Relaxed point defects in Ba3Zr2O7 (I4/mmm)

Each is one defect in a periodic cell, named by the atoms that it adds and removes. Nearby atoms may have rearranged, and its site needn't be the most stable one. Unless it was free, the lattice is the bulk crystal's, which may come from another functional.

One interstitial Al atom (AlBa27O63Zr18), relaxed in r2SCAN with the lattice free:
109
Lattice="-12.6722 -0.0501 -0.0547 -0.0502 -12.6565 -0.0332 -19.0358 -19.031 10.8469" pbc="T T T"
Ba -12.683 -12.675 -0.067
O -2.128 -10.696 -0.001
Ba -4.23 -8.493 -0.026
O -6.394 -6.372 -0.022
O -10.753 -2.134 -0.008
Zr -15.008 -15.016 1.759
O -4.337 -14.89 1.801
O -14.81 -8.534 1.898
O -10.583 -8.443 1.93
O -14.737 -4.333 1.871
O -8.558 -14.861 1.964
Zr -6.445 -14.827 1.98
O -6.394 -12.691 2.001
Zr -6.356 -10.551 2.027
O -4.251 -10.594 2.04
Zr -10.553 -10.532 1.994
O -8.458 -10.538 1.97
Zr -14.806 -6.46 2.004
O -12.701 -6.429 2.022
Zr -10.598 -6.353 2.047
O -8.493 -6.324 2.05
O -4.25 -6.345 2.039
O -6.376 -4.251 2.039
O -10.731 -4.219 2.046
Zr -10.631 -14.786 2.069
O -10.472 -12.668 2.057
Zr -14.79 -10.634 2.133
O -12.681 -10.636 2.087
O -6.36 -8.463 2.065
Zr -6.378 -6.36 2.096
O -14.965 -12.837 2.275
O -12.909 -14.545 2.495
Al -14.093 -13.591 3.737
Ba -17.006 -16.992 3.945
Ba -12.769 -16.987 3.959
Ba -8.536 -16.905 3.992
O -15.165 -15.022 3.984
O -19.051 -14.797 4.048
Ba -17.137 -12.718 3.976
Ba -8.27 -12.688 3.967
Ba -16.918 -8.497 3.977
Ba -12.675 -8.487 3.988
Ba -8.485 -8.463 3.995
O -19.086 -19.021 4.095
O -14.863 -19.02 4.069
O -10.655 -19.007 4.109
O -19.058 -10.684 4.094
O -10.447 -10.313 4.121
O -14.932 -10.245 4.121
O -10.416 -14.851 4.165
Ba -11.573 -12.528 4.516
O -21.19 -21.158 6.573
O -12.685 -21.153 6.642
O -16.946 -21.075 6.614
O -21.134 -16.911 6.628
O -16.93 -16.934 6.614
O -12.672 -16.913 6.62
O -21.178 -12.745 6.605
O -16.965 -12.687 6.617
Ba -14.766 -23.352 6.662
Ba -23.279 -19.052 6.741
Ba -19.044 -23.26 6.751
Ba -14.836 -19.059 6.77
Ba -19.034 -19.033 6.757
Ba -23.164 -14.941 6.845
Ba -19.038 -14.855 6.79
Ba -14.824 -14.812 6.79
O -12.478 -12.449 6.805
Ba -23.222 -23.149 6.865
O -25.41 -27.504 8.628
O -27.506 -25.428 8.618
O -19.048 -21.169 8.63
Zr -21.136 -21.14 8.635
O -21.166 -27.51 8.728
O -16.957 -27.469 8.694
Zr -25.381 -25.403 8.7
Zr -21.178 -25.392 8.679
O -19.062 -25.365 8.696
Zr -16.944 -25.363 8.667
O -21.169 -23.264 8.704
O -16.936 -23.244 8.706
O -27.517 -21.17 8.701
Zr -25.41 -21.178 8.678
Zr -16.943 -21.144 8.684
O -25.372 -19.059 8.679
O -21.144 -19.056 8.668
O -27.477 -16.968 8.685
Zr -25.377 -16.957 8.658
O -23.245 -16.956 8.724
Zr -21.122 -16.971 8.745
O -19.021 -16.939 8.743
Zr -16.914 -16.928 8.703
O -23.264 -25.414 8.81
O -25.384 -23.264 8.815
O -23.262 -21.16 8.754
O -16.928 -19.028 8.761
O -29.618 -25.347 10.749
Ba -19.015 -23.349 10.733
O -29.649 -29.617 10.754
O -25.387 -29.598 10.759
Ba -27.514 -27.484 10.766
Ba -19.071 -27.479 10.81
O -21.13 -25.393 10.791
Ba -23.371 -23.398 10.757
Ba -27.526 -23.3 10.76
O -25.474 -21.111 10.786
O -20.971 -21.066 10.769
Ba -27.492 -19.059 10.788
Ba -23.321 -19.008 10.781
